Relaxed structures: Pbcn W2C(010) on Cmcm VB(111)

3 cells of W2C(010) on 4 of VB(111), with [001] along [11-2]; the film is strained by +0.1% and −4.6% in the plane and +2.5% along its normal. The learned potential PET-MAD placed the film on the substrate, for up to three pairs of terminations. DFT then relaxed up to 6 Å on each side of the interface, with the rest of the substrate held and the rest of the film rigid, and the same atoms of each slab alone.

The interface (48 B, 24 C, 48 V and 48 W atoms), relaxed in r2SCAN+rVV10:
168
Lattice="3.1481 4.1372 0 -10.6362 8.2743 0 0 0 38.4" pbc="T T F"
B -3.955 3.394 7.419
B 0.278 3.394 7.419
B -9.273 7.531 7.419
B -5.04 7.531 7.419
V -1.88 3.98 7.631
V 2.353 3.98 7.631
V -7.198 8.117 7.631
V -2.965 8.117 7.631
B -0.78 2.115 8.012
V -3.987 5.568 8.001
V 0.246 5.568 8.001
B -6.098 6.252 8.012
B -1.865 6.252 8.012
V -9.305 9.705 8.001
V -5.072 9.705 8.001
B -7.183 10.389 8.012
B -1.802 2.777 9.412
B -7.12 6.914 9.412
B -2.887 6.914 9.412
B -8.205 11.052 9.412
V -3.926 3.448 9.604
V 0.307 3.448 9.604
V -9.244 7.585 9.604
V -5.011 7.585 9.604
V -0.725 0.89 9.986
V -6.043 5.027 9.986
V -1.81 5.027 9.986
V -7.128 9.164 9.986
B -3.927 5.685 10.175
B 0.306 5.685 10.175
B -9.245 9.822 10.175
B -5.012 9.822 10.175
B 0.359 2.241 11.459
B -4.959 6.379 11.459
B -0.726 6.378 11.459
B -6.044 10.516 11.459
V -1.758 2.899 11.63
V -7.076 7.037 11.63
V -2.843 7.037 11.63
V -8.161 11.174 11.63
V -3.878 4.482 12.04
V 0.355 4.482 12.04
V -9.196 8.619 12.04
V -4.963 8.619 12.04
B -0.676 1.002 12.213
B -5.994 5.139 12.213
B -1.761 5.139 12.213
B -7.079 9.276 12.213
B -1.708 1.704 13.493
B -7.026 5.841 13.493
B -2.793 5.841 13.493
B -8.111 9.978 13.493
V 0.409 2.362 13.676
V -4.909 6.487 13.674
V -0.672 6.489 13.678
V -5.994 10.629 13.668
V -1.707 3.943 14.094
V 2.521 3.942 14.086
V -7.03 8.08 14.067
V -2.793 8.072 14.079
B -4.915 8.731 14.241
B -3.826 4.593 14.259
B 0.407 4.6 14.273
B -9.145 8.74 14.254
B 0.457 1.161 15.524
B -4.86 5.285 15.547
B -5.941 9.437 15.525
B -0.619 5.305 15.571
V -1.651 1.812 15.729
V -6.982 5.933 15.688
V -2.742 5.942 15.718
V -8.062 10.098 15.72
V -9.105 7.541 16.121
V -4.868 7.527 16.113
V -3.775 3.4 16.15
V 0.477 3.417 16.168
B -6.978 8.212 16.243
B 2.583 4.041 16.319
B -1.651 4.084 16.313
B -2.761 8.193 16.283
B -8.002 8.9 17.549
B 1.58 4.729 17.629
B -3.818 8.878 17.58
V 0.5 1.292 17.683
B -2.712 4.728 17.651
V -5.915 9.539 17.738
V -4.857 5.363 17.764
V -0.571 5.379 17.893
V -1.569 2.828 18.029
V -6.936 6.974 18.005
V -2.736 6.945 18.063
B -8.964 7.722 18.328
V -7.898 11.16 18.341
B -3.752 3.465 18.355
B -4.792 7.593 18.387
B 0.598 3.455 18.491
C -0.309 4.263 19.663
W 1.643 5.093 19.937
C -3.882 7.407 19.85
C -7.332 9.933 19.906
W -2.358 3.952 20.122
W -9.333 9.366 20.064
W -5.809 6.709 20.224
W -1.882 7.938 20.22
W -5.413 10.661 20.168
C -1.891 2.424 21.437
W 0.039 3.117 21.516
W -0.678 5.857 21.516
W -3.452 5.954 21.532
C -8.974 7.957 21.545
W -7.806 11.418 21.485
C -5.397 5.243 21.616
W -7.013 8.683 21.593
W -4.202 8.69 21.616
C 1.456 3.14 23.093
W -2.203 3.803 23.106
W 1.583 5.212 23.076
C -2.067 5.887 23.108
W -9.331 9.35 23.115
W -5.733 6.587 23.197
W -1.943 7.972 23.177
C -5.617 8.67 23.163
W -5.515 10.755 23.163
C -0.126 1.073 24.628
W 0.003 3.149 24.626
C -3.634 3.822 24.64
W -0.616 5.878 24.635
W -7.084 8.683 24.648
W -7.748 11.41 24.646
W -3.513 5.906 24.651
C -7.209 6.601 24.653
W -4.177 8.652 24.676
W -2.271 3.848 26.23
C -0.309 4.52 26.229
W 1.653 5.193 26.227
W -5.817 6.606 26.23
C -3.854 7.278 26.229
W -1.892 7.951 26.227
W -9.362 9.364 26.23
C -7.4 10.036 26.229
W -5.437 10.709 26.227
W 0.086 3.138 27.746
W -3.459 5.896 27.746
W -0.704 5.901 27.749
W -7.005 8.654 27.746
W -4.249 8.659 27.749
W -7.795 11.418 27.749
C -1.882 2.449 27.753
C -5.427 5.207 27.753
C -8.972 7.965 27.753
C 1.462 3.141 29.364
W -2.169 3.8 29.369
W 1.556 5.24 29.369
C -2.084 5.9 29.364
W -5.715 6.558 29.369
W -1.989 7.998 29.369
C -5.629 8.658 29.364
W -9.26 9.316 29.369
W -5.535 10.757 29.369
W -0.089 3.067 30.666
W -3.634 5.825 30.666
W -0.529 5.977 30.666
W -7.179 8.583 30.666
W -4.075 8.735 30.666
W -7.62 11.493 30.666
C -0.109 1.073 31.024
C -3.654 3.832 31.024
C -7.199 6.59 31.024

The strained slab of Pbcn W2C(010) alone (24 C and 48 W atoms), relaxed in r2SCAN+rVV10:
72
Lattice="3.1481 4.1372 0 -10.6362 8.2743 0 0 0 25.6" pbc="T T F"
C -0.323 4.539 7.235
C -3.868 7.297 7.235
C -7.413 10.055 7.234
W -2.24 4.005 7.584
W 1.595 5.072 7.584
W -5.786 6.763 7.584
W -1.95 7.83 7.584
W -9.331 9.521 7.584
W -5.496 10.588 7.584
C -1.897 2.47 8.855
W 0.086 3.109 8.86
C -5.442 5.228 8.855
W -3.459 5.867 8.86
W -0.731 5.968 8.86
C -8.987 7.986 8.855
W -7.005 8.625 8.86
W -4.276 8.726 8.86
W -7.822 11.484 8.86
C 1.45 3.159 10.464
W -2.237 3.804 10.483
W 1.591 5.273 10.483
C -2.095 5.917 10.464
W -5.782 6.562 10.483
W -1.954 8.031 10.483
C -5.641 8.675 10.464
W -9.327 9.32 10.483
W -5.5 10.789 10.484
C -0.123 1.09 11.992
W 0.02 3.176 12.016
C -3.669 3.849 11.992
W -3.526 5.934 12.016
W -0.665 5.9 12.016
C -7.214 6.606 11.992
W -7.071 8.692 12.016
W -4.211 8.658 12.016
W -7.756 11.416 12.016
W -2.285 3.866 13.584
C -0.323 4.538 13.584
W 1.639 5.212 13.582
W -5.831 6.624 13.584
C -3.868 7.296 13.584
W -1.906 7.97 13.582
W -9.376 9.383 13.584
C -7.413 10.054 13.584
W -5.451 10.728 13.582
C -1.896 2.468 15.108
W 0.072 3.156 15.101
C -5.441 5.226 15.108
W -3.473 5.914 15.101
W -0.718 5.92 15.104
C -8.986 7.984 15.108
W -7.019 8.673 15.101
W -4.263 8.678 15.104
W -7.809 11.436 15.104
C 1.448 3.16 16.719
W -2.183 3.819 16.723
W 1.542 5.259 16.724
C -2.098 5.918 16.719
W -5.729 6.577 16.723
W -2.003 8.017 16.724
C -5.643 8.676 16.719
W -9.274 9.335 16.723
W -5.549 10.775 16.724
W -0.103 3.085 18.021
W -3.648 5.844 18.021
W -0.543 5.995 18.02
W -7.193 8.602 18.021
W -4.089 8.753 18.02
W -7.634 11.511 18.02
C -0.123 1.092 18.379
C -3.668 3.85 18.379
C -7.213 6.608 18.379

The interface (48 B, 24 C, 48 V and 48 W atoms), relaxed in r2SCAN+rVV10:
168
Lattice="3.1481 4.1372 0 -10.6362 8.2743 0 0 0 38.4" pbc="T T F"
B -3.955 3.394 7.414
B 0.278 3.394 7.414
B -9.273 7.531 7.414
B -5.04 7.531 7.414
V -1.88 3.98 7.626
V 2.353 3.98 7.626
V -7.198 8.117 7.626
V -2.965 8.117 7.626
B -0.78 2.115 8.008
V -3.987 5.568 7.997
V 0.246 5.568 7.997
B -6.098 6.252 8.008
B -1.865 6.252 8.008
V -9.305 9.705 7.997
V -5.072 9.705 7.997
B -7.183 10.389 8.008
B -1.802 2.777 9.408
B -7.12 6.914 9.408
B -2.887 6.914 9.408
B -8.205 11.052 9.408
V -3.926 3.448 9.599
V 0.307 3.448 9.599
V -9.244 7.585 9.599
V -5.011 7.585 9.599
V -0.725 0.89 9.982
V -6.043 5.027 9.982
V -1.81 5.027 9.982
V -7.128 9.164 9.982
B -3.927 5.685 10.17
B 0.306 5.685 10.17
B -9.245 9.822 10.17
B -5.012 9.822 10.17
B 0.359 2.241 11.454
B -4.959 6.379 11.454
B -0.726 6.378 11.454
B -6.044 10.516 11.454
V -1.758 2.899 11.626
V -7.076 7.037 11.626
V -2.843 7.037 11.626
V -8.161 11.174 11.626
V -3.878 4.482 12.035
V 0.355 4.482 12.035
V -9.196 8.619 12.035
V -4.963 8.619 12.035
B -0.676 1.002 12.209
B -5.994 5.139 12.209
B -1.761 5.139 12.209
B -7.079 9.276 12.209
B -1.708 1.704 13.489
B -7.026 5.841 13.489
B -2.793 5.841 13.489
B -8.111 9.978 13.489
V 0.408 2.353 13.673
V -4.91 6.493 13.669
V -0.674 6.492 13.668
V -5.993 10.622 13.674
V -1.708 3.942 14.07
V 2.521 3.938 14.075
V -7.028 8.082 14.073
V -2.795 8.072 14.079
B -3.823 4.601 14.248
B 0.407 4.599 14.247
B -9.147 8.737 14.251
B -4.915 8.726 14.256
B 0.46 1.153 15.55
B -4.863 5.294 15.517
B -0.623 5.309 15.523
B -5.942 9.435 15.559
V -1.657 1.807 15.713
V -6.983 5.921 15.709
V -2.746 5.959 15.718
V -8.064 10.081 15.727
V -3.768 3.418 16.136
V 0.449 3.408 16.125
V -9.102 7.528 16.105
V -4.843 7.54 16.16
B -1.662 4.09 16.256
B 2.572 4.058 16.294
B -6.97 8.208 16.262
B -2.741 8.169 16.294
B 1.574 4.725 17.627
B -2.709 4.805 17.646
B -8.011 8.827 17.576
B -3.791 8.852 17.616
V -4.849 5.398 17.673
V -0.569 5.393 17.731
V 0.475 1.263 17.807
V -6.923 6.913 17.944
V -5.934 9.508 17.902
V -1.599 2.945 18.05
V -8.01 11.049 18.076
V -2.626 7.016 18.232
B -3.68 3.482 18.326
B -9.015 7.627 18.269
B 0.53 3.505 18.384
B -4.798 7.636 18.487
C -0.259 4.298 19.647
C -3.925 7.088 19.841
W -3.553 9.168 19.92
C -7.268 9.943 19.921
W -3.96 4.98 20.024
W -0.337 2.281 20.148
W -0.044 6.314 20.113
W -7.5 7.94 20.064
W -7.02 11.947 20.181
C -7.08 6.424 21.488
W -2.384 7.089 21.48
C -3.551 3.646 21.559
W -1.574 4.303 21.578
W 1.181 4.399 21.595
W -5.129 7.05 21.607
W -5.882 9.912 21.616
C 0.004 0.914 21.664
W -8.649 9.871 21.65
C 1.568 2.99 23.125
W -3.935 5.051 23.067
C -1.989 5.733 23.065
W -0.029 6.397 23.108
W -7.452 7.811 23.104
C -5.502 8.478 23.099
W -3.562 9.166 23.076
W -7.107 11.917 23.149
W -0.374 2.316 23.151
C -1.789 2.289 24.7
W -1.649 4.364 24.666
W 1.243 4.351 24.686
C -5.316 5.03 24.679
W -5.184 7.101 24.669
W -2.31 7.101 24.659
C -8.848 7.785 24.701
W -5.84 9.848 24.677
W -8.728 9.861 24.682
W -0.335 2.267 26.219
C -0.198 4.347 26.191
W -3.881 5.025 26.219
W -0.065 6.428 26.218
C -3.744 7.105 26.191
W -7.426 7.783 26.219
W -3.61 9.186 26.218
C -7.289 9.863 26.191
W -7.155 11.944 26.218
C 0 0.901 27.778
C -3.546 3.659 27.778
W -1.592 4.333 27.767
W 1.193 4.364 27.769
C -7.091 6.417 27.778
W -5.137 7.091 27.767
W -2.352 7.122 27.769
W -8.682 9.85 27.767
W -5.898 9.88 27.769
W -0.376 2.299 29.32
C 1.574 2.966 29.324
W -3.921 5.058 29.32
C -1.971 5.725 29.324
W -0.022 6.394 29.318
W -7.467 7.816 29.32
C -5.517 8.483 29.324
W -3.567 9.152 29.318
W -7.113 11.91 29.318
W -1.505 4.225 30.728
W 1.107 4.468 30.73
W -5.051 6.983 30.728
W -2.439 7.226 30.73
W -8.596 9.742 30.728
W -5.984 9.985 30.73
C -1.775 2.278 31.03
C -5.32 5.036 31.03
C -8.866 7.794 31.03

The strained slab of Pbcn W2C(010) alone (24 C and 48 W atoms), relaxed in r2SCAN+rVV10:
72
Lattice="3.1481 4.1372 0 -10.6362 8.2743 0 0 0 25.6" pbc="T T F"
C -0.199 4.334 7.189
C -3.744 7.092 7.189
C -7.289 9.85 7.189
W -0.499 2.388 7.492
W -4.045 5.146 7.492
W 0.103 6.28 7.493
W -7.59 7.904 7.492
W -3.442 9.038 7.493
W -6.988 11.796 7.493
C 0.001 0.887 8.876
C -3.545 3.645 8.876
C -7.09 6.403 8.876
W -1.581 4.285 8.973
W 1.185 4.382 8.972
W -5.126 7.043 8.973
W -2.361 7.141 8.972
W -8.672 9.802 8.973
W -5.906 9.899 8.972
W -0.389 2.285 10.446
W -3.934 5.043 10.446
W -0.008 6.383 10.446
W -7.479 7.801 10.446
W -3.553 9.141 10.446
W -7.098 11.899 10.446
C 1.574 2.955 10.468
C -1.971 5.713 10.468
C -5.516 8.471 10.468
C -1.772 2.266 12.046
W -1.645 4.339 12.038
W 1.249 4.329 12.038
C -5.317 5.024 12.046
W -5.191 7.098 12.038
W -2.296 7.087 12.038
C -8.863 7.782 12.046
W -5.841 9.845 12.038
W -8.736 9.856 12.038
C -0.197 4.334 13.55
C -3.742 7.092 13.55
C -7.288 9.85 13.55
W -0.334 2.253 13.578
W -3.879 5.011 13.578
W -0.063 6.415 13.576
W -7.425 7.77 13.578
W -3.609 9.173 13.576
W -7.154 11.931 13.576
C 0.001 0.887 15.136
C -3.544 3.645 15.136
W -1.59 4.32 15.125
W 1.195 4.35 15.128
C -7.09 6.404 15.136
W -5.136 7.078 15.125
W -2.351 7.108 15.128
W -8.681 9.836 15.125
W -5.896 9.867 15.128
W -0.374 2.286 16.679
C 1.576 2.953 16.683
W -3.92 5.044 16.679
C -1.97 5.711 16.683
W -0.02 6.381 16.677
W -7.465 7.802 16.679
C -5.515 8.469 16.683
W -3.566 9.139 16.677
W -7.111 11.897 16.677
W -1.504 4.212 18.086
W 1.108 4.455 18.088
W -5.049 6.97 18.086
W -2.437 7.213 18.088
W -8.595 9.728 18.086
W -5.983 9.971 18.088
C -1.773 2.265 18.388
C -5.319 5.023 18.388
C -8.864 7.781 18.388
